Relaxed crystal structures

LaVS3 (Pnma), relaxed in r2SCAN+rVV10:
{"group": "Pnma", "cell": {"a": 7.794, "b": 3.818, "c": 13.227}, "sites": [["La", "4c", 0.4179, 0.25, 0.832], ["V", "4c", 0.1389, 0.25, 0.0475], ["S", "4c", 0.2957, 0.25, 0.209], ["S", "4c", 0.17, 0.25, 0.4954], ["S", "4c", 0.025, 0.25, 0.887]]}

LaCrS3 (Pnma), relaxed in r2SCAN+rVV10:
{"group": "Pnma", "cell": {"a": 7.795, "b": 3.803, "c": 13.214}, "sites": [["La", "4c", 0.4111, 0.25, 0.8295], ["Cr", "4c", 0.1542, 0.25, 0.0527], ["S", "4c", 0.3026, 0.25, 0.2106], ["S", "4c", 0.1662, 0.25, 0.4961], ["S", "4c", 0.0176, 0.25, 0.8919]]}

FePS3 (P-1), relaxed in r2SCAN+rVV10:
{"group": "P-1", "cell": {"a": 5.841, "b": 5.859, "c": 6.711, "alpha": 72.64, "beta": 82.43, "gamma": 61.43}, "sites": [["Fe", "2i", 0.1375, 0.1348, 0.4999], ["P", "2i", 0.4893, 0.4528, 0.6705], ["S", "2i", 0.1531, 0.4275, 0.7379], ["S", "2i", 0.1793, 0.9075, 0.2397], ["S", "2i", 0.4938, 0.7652, 0.7386]]}

CrPS3 (C2/m), relaxed in r2SCAN+rVV10:
{"group": "C2/m", "cell": {"a": 6.073, "b": 10.146, "c": 6.858, "beta": 109.68}, "sites": [["Cr", "4g", 0, 0.1755, 0], ["P", "4i", 0.4516, 0, 0.831], ["S", "4i", 0.2355, 0, 0.2277], ["S", "8j", 0.2358, 0.3329, 0.258]]}

CrThS3 (Pnma), relaxed in r2SCAN+rVV10:
{"group": "Pnma", "cell": {"a": 7.447, "b": 8.904, "c": 6.183}, "sites": [["Th", "4c", 0.1161, 0.25, 0.9501], ["Cr", "4b", 0, 0, 0.5], ["S", "4c", 0.461, 0.25, 0.1339], ["S", "8d", 0.3312, 0.056, 0.6733]]}

FeThS3 (Cmcm), relaxed in r2SCAN+rVV10:
{"group": "Cmcm", "cell": {"a": 3.918, "b": 11.428, "c": 8.786}, "sites": [["Th", "4c", 0, 0.2418, 0.25], ["Fe", "4a", 0, 0, 0], ["S", "4c", 0, 0.924, 0.25], ["S", "8f", 0, 0.6382, 0.0538]]}
